Relaxed crystal structures

Ca2Ti3O8 (C2/m), relaxed in r2SCAN+U:
{"group": "C2/m", "cell": {"a": 11.135, "b": 6.081, "c": 5.062, "beta": 110.53}, "sites": [["Ca", "4i", 0.275, 0, 0.8387], ["Ti", "2a", 0, 0, 0], ["Ti", "4h", 0, 0.266, 0.5], ["O", "4i", 0.0992, 0, 0.4057], ["O", "4i", 0.3965, 0, 0.5482], ["O", "8j", 0.1038, 0.22, 0.8932]]}

Al2TiO5 (Cmcm), relaxed in r2SCAN+U:
{"group": "Cmcm", "cell": {"a": 3.595, "b": 9.352, "c": 9.679}, "sites": [["Al", "8f", 0, 0.1401, 0.0556], ["Ti", "4c", 0, 0.8155, 0.25], ["O", "4c", 0, 0.2356, 0.25], ["O", "8f", 0, 0.0446, 0.6167], ["O", "8f", 0, 0.3123, 0.5667]]}

SrTiO3 (I4/mcm), relaxed in r2SCAN+U:
{"group": "I4/mcm", "cell": {"a": 5.521, "c": 7.838}, "sites": [["Sr", "4b", 0, 0.5, 0.25], ["Ti", "4c", 0, 0, 0], ["O", "4a", 0, 0, 0.25], ["O", "8h", 0.2308, 0.7308, 0]]}
